Relaxed structures from a DFT study of N on O's site next to interstitial H in HfSiO4 (I41/amd)

They can include metastable forms, forms that only their symmetry keeps from distorting, and reference structures, such as a clean host or a free molecule. Many lattices were held, and may come from another functional. Learned potentials proposed many of the starting structures, and made any amorphous part.

A supercell with the defect (1 H, 16 Hf, 1 N, 63 O and 16 Si atoms), relaxed in r2SCAN:
97
Lattice="-6.5812 -6.5812 -5.9708 -6.5812 6.5812 5.9708 -6.5812 6.5812 -5.9708" pbc="T T T"
O -13.163 0.423 -10.78
Si -13.176 1.64 -9.707
O -14.386 1.642 -8.628
O -11.975 1.649 -8.618
Hf -9.924 1.678 -8.187
O -9.862 -2.85 -7.799
O -9.889 -0.421 -7.79
O -16.436 3.724 -7.794
O -9.864 3.732 -7.793
O -13.168 3.722 -7.129
Si -9.87 -1.638 -6.717
Hf -13.176 1.647 -6.712
Si -16.448 4.935 -6.714
Si -9.868 4.946 -6.715
O -11.103 1.662 -6.282
O -8.669 1.651 -6.277
O -11.083 -1.644 -5.638
O -8.651 -1.633 -5.645
O -17.672 4.914 -5.646
O -15.239 4.946 -5.628
O -11.083 4.93 -5.643
O -8.656 4.94 -5.637
Hf -6.576 -1.651 -5.221
Si -9.882 1.65 -5.208
Hf -13.154 4.942 -5.233
Hf -6.583 4.927 -5.227
O -6.584 -3.728 -4.812
O -13.163 0.434 -4.81
O -6.585 0.426 -4.804
O -13.178 2.868 -4.799
O -6.589 2.861 -4.805
O -13.064 7.014 -4.849
O -16.513 7 -4.154
O -9.874 7.013 -4.154
O -9.884 0.432 -4.136
O -9.88 2.863 -4.131
Si -13.107 8.227 -3.762
Hf -9.869 -1.645 -3.731
Si -13.164 1.646 -3.73
Si -6.586 1.644 -3.732
Hf -16.469 4.936 -3.732
Hf -9.867 4.938 -3.73
O -7.794 -1.651 -3.322
O -5.365 -1.653 -3.315
O -11.942 4.916 -3.321
O -7.796 4.94 -3.317
O -5.371 4.931 -3.319
O -14.371 4.994 -3.298
O -14.377 1.636 -2.653
O -11.949 1.641 -2.653
O -5.368 1.648 -2.657
H -14.517 7.022 -2.707
N -14.394 8.039 -2.672
O -11.908 8.267 -2.67
O -7.798 1.645 -2.649
Si -6.582 -1.649 -2.243
Hf -9.873 1.645 -2.229
Hf -3.288 1.65 -2.239
Si -13.14 4.915 -2.232
Si -6.583 4.938 -2.24
Hf -9.868 8.23 -2.237
O -9.868 -0.431 -1.818
O -3.289 -0.425 -1.825
O -9.865 3.721 -1.818
O -9.874 6.15 -1.825
O -6.584 -0.432 -1.172
O -13.165 3.701 -1.164
O -6.582 3.725 -1.164
O -6.58 6.153 -1.163
O -13.187 10.283 -1.178
O -13.115 6.124 -1.146
Hf -6.572 1.646 -0.755
Hf -13.158 1.631 -0.747
Si -9.869 4.937 -0.745
Hf -13.169 8.216 -0.745
O -8.649 1.638 -0.31
O -2.069 1.64 -0.334
O -11.081 1.651 -0.337
O -4.491 1.665 -0.345
O -11.085 8.228 -0.333
O -8.658 8.226 -0.326
O -11.081 4.932 0.336
O -8.654 4.942 0.332
Si -3.284 1.649 0.743
Hf -6.577 4.94 0.743
Si -9.876 8.227 0.747
Si -9.876 1.643 0.756
O -6.559 2.871 1.151
O -9.895 2.863 1.828
O -3.274 2.866 1.816
O -9.876 7.014 1.825
O -9.867 9.443 1.825
Hf -9.87 4.939 2.235
O -7.794 4.933 2.648
O -5.364 4.933 2.656
Si -6.582 4.927 3.728
O -6.578 6.136 4.811

A supercell with the defect (1 H, 16 Hf, 1 N, 63 O and 16 Si atoms), relaxed in HSE06:
97
Lattice="-6.5812 -6.5812 -5.9708 -6.5812 6.5812 5.9708 -6.5812 6.5812 -5.9708" pbc="T T T"
O -13.164 0.426 -10.783
Si -13.176 1.64 -9.707
O -14.384 1.642 -8.625
O -11.977 1.647 -8.616
Hf -9.922 1.678 -8.186
O -9.864 -2.848 -7.801
O -9.885 -0.424 -7.792
O -16.437 3.727 -7.797
O -9.865 3.734 -7.795
O -13.166 3.725 -7.127
Si -9.87 -1.639 -6.717
Hf -13.176 1.646 -6.712
Si -16.448 4.935 -6.714
Si -9.868 4.946 -6.715
O -11.101 1.661 -6.285
O -8.672 1.653 -6.278
O -11.08 -1.643 -5.637
O -8.655 -1.636 -5.642
O -17.669 4.916 -5.644
O -15.241 4.943 -5.626
O -11.081 4.931 -5.641
O -8.658 4.938 -5.636
Hf -6.577 -1.651 -5.221
Si -9.883 1.65 -5.208
Hf -13.154 4.941 -5.234
Hf -6.583 4.927 -5.227
O -13.072 7.016 -4.852
O -6.585 -3.73 -4.814
O -13.164 0.437 -4.812
O -6.586 0.429 -4.806
O -13.176 2.865 -4.801
O -6.588 2.859 -4.806
O -16.506 7.002 -4.153
O -9.872 7.016 -4.152
O -9.883 0.435 -4.134
O -9.881 2.861 -4.129
Si -13.108 8.226 -3.762
Hf -9.869 -1.644 -3.73
Si -13.164 1.646 -3.73
Si -6.587 1.644 -3.732
Hf -16.469 4.937 -3.732
Hf -9.867 4.939 -3.73
O -7.791 -1.65 -3.323
O -5.367 -1.653 -3.318
O -11.944 4.919 -3.322
O -7.793 4.94 -3.319
O -5.373 4.933 -3.321
O -14.368 4.992 -3.3
O -14.375 1.637 -2.651
O -11.953 1.64 -2.651
O -5.371 1.647 -2.655
H -14.512 7.022 -2.706
N -14.391 8.038 -2.666
O -11.91 8.262 -2.67
O -7.795 1.645 -2.648
Si -6.582 -1.649 -2.243
Hf -9.873 1.646 -2.229
Hf -3.289 1.65 -2.239
Si -13.141 4.916 -2.232
Si -6.583 4.938 -2.24
Hf -9.868 8.23 -2.237
O -9.868 -0.433 -1.819
O -3.289 -0.428 -1.827
O -9.865 3.724 -1.82
O -9.873 6.147 -1.827
O -6.584 -0.435 -1.17
O -13.163 3.704 -1.162
O -6.581 3.728 -1.162
O -6.581 6.15 -1.16
O -13.184 10.286 -1.177
O -13.119 6.122 -1.143
Hf -6.573 1.646 -0.756
Hf -13.159 1.632 -0.747
Si -9.869 4.937 -0.745
Hf -13.17 8.216 -0.745
O -8.652 1.64 -0.314
O -2.072 1.642 -0.336
O -11.079 1.651 -0.338
O -4.489 1.663 -0.347
O -11.083 8.229 -0.335
O -8.661 8.227 -0.328
O -11.078 4.932 0.337
O -8.657 4.941 0.334
Si -3.284 1.65 0.743
Hf -6.577 4.939 0.743
Si -9.877 8.228 0.747
Si -9.875 1.643 0.756
O -6.56 2.868 1.149
O -9.893 2.86 1.831
O -3.276 2.864 1.818
O -9.876 7.016 1.826
O -9.869 9.44 1.828
Hf -9.87 4.939 2.234
O -7.792 4.932 2.647
O -5.366 4.934 2.653
Si -6.581 4.927 3.728
O -6.579 6.134 4.813

A supercell with the defect (1 H, 16 Hf, 1 N, 63 O and 16 Si atoms), relaxed in PBEsol:
97
Lattice="-6.5812 -6.5812 -5.9708 -6.5812 6.5812 5.9708 -6.5812 6.5812 -5.9708" pbc="T T T"
O -13.162 0.421 -10.79
Si -13.177 1.64 -9.707
O -14.389 1.641 -8.618
O -11.973 1.649 -8.609
Hf -9.922 1.678 -8.187
O -9.86 -2.852 -7.809
O -9.89 -0.418 -7.8
O -16.434 3.723 -7.804
O -9.858 3.73 -7.802
O -13.169 3.72 -7.119
Si -9.87 -1.638 -6.717
Hf -13.176 1.647 -6.712
Si -16.448 4.935 -6.714
Si -9.867 4.947 -6.715
O -11.106 1.665 -6.291
O -8.667 1.651 -6.289
O -11.085 -1.644 -5.629
O -8.649 -1.633 -5.635
O -17.674 4.912 -5.637
O -15.236 4.948 -5.617
O -11.085 4.928 -5.635
O -8.654 4.942 -5.627
Hf -6.576 -1.652 -5.22
Si -9.882 1.651 -5.208
Hf -13.154 4.943 -5.233
Hf -6.583 4.926 -5.227
O -13.059 7.012 -4.859
O -6.586 -3.726 -4.822
O -13.161 0.433 -4.82
O -6.585 0.423 -4.813
O -13.181 2.872 -4.806
O -6.592 2.863 -4.814
O -9.883 0.43 -4.127
O -9.878 2.866 -4.121
O -16.516 6.998 -4.144
O -9.877 7.012 -4.144
Si -13.111 8.226 -3.76
Hf -9.869 -1.644 -3.73
Si -13.163 1.646 -3.73
Si -6.586 1.644 -3.732
Hf -16.469 4.937 -3.732
Hf -9.867 4.939 -3.73
O -7.796 -1.65 -3.331
O -5.362 -1.655 -3.324
O -11.94 4.914 -3.331
O -7.799 4.942 -3.326
O -5.369 4.93 -3.329
O -14.375 5.006 -3.306
H -14.523 6.99 -2.712
N -14.397 8.023 -2.665
O -11.91 8.273 -2.658
O -14.378 1.635 -2.642
O -11.946 1.641 -2.643
O -7.8 1.644 -2.64
O -5.365 1.649 -2.649
Si -6.582 -1.649 -2.242
Hf -9.872 1.646 -2.229
Hf -3.288 1.651 -2.239
Si -13.14 4.916 -2.232
Si -6.583 4.939 -2.239
Hf -9.869 8.231 -2.237
O -9.869 -0.428 -1.827
O -3.291 -0.422 -1.834
O -9.863 3.72 -1.828
O -9.877 6.153 -1.835
O -6.583 -0.43 -1.163
O -13.168 3.699 -1.155
O -6.583 3.723 -1.154
O -6.579 6.156 -1.153
O -13.19 10.28 -1.17
O -13.112 6.127 -1.135
Hf -6.572 1.647 -0.755
Hf -13.158 1.631 -0.747
Si -9.869 4.938 -0.745
Hf -13.169 8.214 -0.746
O -4.494 1.669 -0.356
O -8.647 1.636 -0.32
O -2.067 1.639 -0.343
O -11.084 1.655 -0.345
O -11.088 8.231 -0.342
O -8.656 8.225 -0.336
O -11.083 4.929 0.345
O -8.652 4.944 0.341
Si -3.285 1.65 0.743
Hf -6.577 4.94 0.743
Si -9.877 8.228 0.747
Si -9.875 1.644 0.757
O -6.564 2.874 1.142
O -9.891 2.865 1.839
O -3.274 2.869 1.826
O -9.877 7.012 1.834
O -9.864 9.446 1.835
Hf -9.869 4.939 2.235
O -7.796 4.936 2.639
O -5.361 4.933 2.646
Si -6.581 4.927 3.728
O -6.575 6.138 4.821

A supercell with the defect (1 H, 16 Hf, 1 N, 63 O and 16 Si atoms), relaxed in RPBE:
97
Lattice="-6.5812 -6.5812 -5.9708 -6.5812 6.5812 5.9708 -6.5812 6.5812 -5.9708" pbc="T T T"
O -13.157 0.417 -10.78
Si -13.176 1.639 -9.706
O -14.392 1.637 -8.628
O -11.969 1.653 -8.618
Hf -9.92 1.678 -8.187
O -9.855 -2.855 -7.799
O -9.898 -0.414 -7.789
O -16.429 3.719 -7.793
O -9.852 3.728 -7.793
O -13.173 3.717 -7.129
Si -9.87 -1.638 -6.717
Hf -13.176 1.647 -6.712
Si -16.448 4.936 -6.714
Si -9.867 4.948 -6.715
O -8.664 1.649 -6.279
O -11.109 1.669 -6.281
O -11.088 -1.649 -5.638
O -8.645 -1.628 -5.646
O -17.678 4.907 -5.648
O -11.089 4.924 -5.646
O -8.65 4.946 -5.637
O -15.233 4.953 -5.627
Hf -6.576 -1.652 -5.22
Si -9.882 1.651 -5.209
Hf -13.155 4.942 -5.233
Hf -6.583 4.926 -5.227
O -6.588 -3.723 -4.811
O -13.158 0.429 -4.81
O -6.583 0.419 -4.803
O -13.185 2.875 -4.796
O -6.595 2.866 -4.805
O -13.053 7.009 -4.848
O -16.523 6.994 -4.155
O -9.881 7.008 -4.154
O -9.885 0.426 -4.138
O -9.875 2.87 -4.132
Si -13.112 8.227 -3.76
Hf -9.869 -1.644 -3.73
Si -13.164 1.646 -3.73
Si -6.587 1.644 -3.732
Hf -16.469 4.937 -3.732
Hf -9.867 4.939 -3.73
O -5.358 -1.658 -3.313
O -7.799 -1.648 -3.321
O -11.936 4.909 -3.321
O -7.802 4.945 -3.315
O -5.365 4.924 -3.319
O -14.377 5.001 -3.296
O -14.382 1.631 -2.652
O -11.942 1.643 -2.654
O -5.361 1.651 -2.659
H -14.516 6.998 -2.719
N -14.401 8.021 -2.674
O -11.908 8.278 -2.667
O -7.803 1.642 -2.65
Si -6.582 -1.649 -2.242
Hf -9.872 1.646 -2.229
Hf -3.288 1.651 -2.239
Si -13.139 4.914 -2.232
Si -6.583 4.938 -2.239
Hf -9.869 8.231 -2.236
O -9.872 -0.424 -1.817
O -3.294 -0.418 -1.824
O -9.859 3.717 -1.817
O -9.881 6.157 -1.824
O -6.581 -0.426 -1.173
O -13.171 3.695 -1.165
O -6.586 3.719 -1.164
O -6.574 6.159 -1.163
O -13.197 10.276 -1.182
O -13.103 6.129 -1.145
Hf -6.573 1.647 -0.755
Hf -13.158 1.63 -0.746
Si -9.869 4.938 -0.745
Hf -13.171 8.213 -0.748
O -8.642 1.631 -0.309
O -2.063 1.636 -0.332
O -11.087 1.66 -0.335
O -4.497 1.674 -0.345
O -11.093 8.235 -0.332
O -8.654 8.221 -0.326
O -11.086 4.925 0.336
O -8.648 4.947 0.33
Si -3.285 1.651 0.743
Hf -6.577 4.941 0.743
Si -9.878 8.228 0.747
Si -9.875 1.643 0.757
O -6.572 2.878 1.155
O -9.884 2.868 1.83
O -3.27 2.873 1.816
O -9.881 7.008 1.823
O -9.861 9.449 1.825
Hf -9.869 4.939 2.235
O -7.799 4.941 2.648
O -5.357 4.93 2.657
Si -6.582 4.927 3.728
O -6.573 6.141 4.811
